Relaxed crystal structures

ZrTiMn4 (F-43m), relaxed in PBEsol:
{"group": "F-43m", "cell": {"a": 6.793}, "sites": [["Zr", "4a", 0, 0, 0], ["Ti", "4c", 0.25, 0.25, 0.25], ["Mn", "16e", 0.6245, 0.6245, 0.6245]]}

ZrTiCr2Mn2 (Imm2), relaxed in r2SCAN:
{"group": "Imm2", "cell": {"a": 5.252, "b": 5.139, "c": 6.832}, "sites": [["Zr", "2a", 0, 0, 0], ["Ti", "2b", 0, 0.5, 0.2501], ["Mn", "4d", 0, 0.2509, 0.6224], ["Cr", "4c", 0.2512, 0, 0.378]]}

ZrTiMn2 (Fm-3m), relaxed in r2SCAN:
{"group": "Fm-3m", "cell": {"a": 6.454}, "sites": [["Zr", "4a", 0, 0, 0], ["Ti", "4b", 0.5, 0.5, 0.5], ["Mn", "8c", 0.25, 0.25, 0.25]]}

ZrTiMn3Si (P63mc), relaxed in r2SCAN:
{"group": "P6_3mc", "cell": {"a": 4.987, "c": 8.184}, "sites": [["Zr", "2b", "1/3", "2/3", 0.062], ["Ti", "2b", "1/3", "2/3", 0.4385], ["Si", "2a", 0, 0, -0.0012], ["Mn", "6c", 0.83, 0.17, 0.2495]]}

ZrTi2Mn3 (R3m), relaxed in r2SCAN:
{"group": "R3m", "cell": {"a": 5.273, "c": 12.183}, "sites": [["Zr", "3a", 0, 0, 0], ["Ti", "3a", 0, 0, 0.2463], ["Ti", "3a", 0, 0, 0.6221], ["Mn", "9b", 0.1663, 0.8337, 0.4548]]}

ZrTiCrMn3 (P63mc), relaxed in r2SCAN:
{"group": "P6_3mc", "cell": {"a": 5.209, "c": 7.891}, "sites": [["Zr", "2b", "1/3", "2/3", 0.063], ["Ti", "2b", "1/3", "2/3", 0.4399], ["Cr", "2a", 0, 0, -0.0021], ["Mn", "6c", 0.8303, 0.1697, 0.2477]]}

ZrTiWMn3 (P63mc), relaxed in r2SCAN:
{"group": "P6_3mc", "cell": {"a": 5.047, "c": 8.476}, "sites": [["Zr", "2b", "1/3", "2/3", 0.063], ["Ti", "2b", "1/3", "2/3", 0.4307], ["W", "2a", 0, 0, -0.004], ["Mn", "6c", 0.8289, 0.1711, 0.2475]]}

ZrTiMoMn3 (P63mc), relaxed in r2SCAN:
{"group": "P6_3mc", "cell": {"a": 5.053, "c": 8.488}, "sites": [["Zr", "2b", "1/3", "2/3", 0.063], ["Ti", "2b", "1/3", "2/3", 0.4301], ["Mo", "2a", 0, 0, -0.0035], ["Mn", "6c", 0.8289, 0.1711, 0.2482]]}

ZrTiVMn3 (P63mc), relaxed in PBEsol:
{"group": "P6_3mc", "cell": {"a": 4.898, "c": 7.806}, "sites": [["Zr", "2b", "1/3", "2/3", 0.063], ["Ti", "2b", "1/3", "2/3", 0.4369], ["V", "2a", 0, 0, -0.0024], ["Mn", "6c", 0.8278, 0.1722, 0.2486]]}

ZrTiVMn3 (P-3m1), relaxed in r2SCAN:
{"group": "P-3m1", "cell": {"a": 5.213, "c": 7.779}, "sites": [["Zr", "2d", "1/3", "2/3", 0.0682], ["Ti", "2d", "1/3", "2/3", 0.4448], ["V", "1a", 0, 0, 0], ["V", "1b", 0, 0, 0.5], ["Mn", "6i", 0.8294, 0.1706, 0.2576]]}
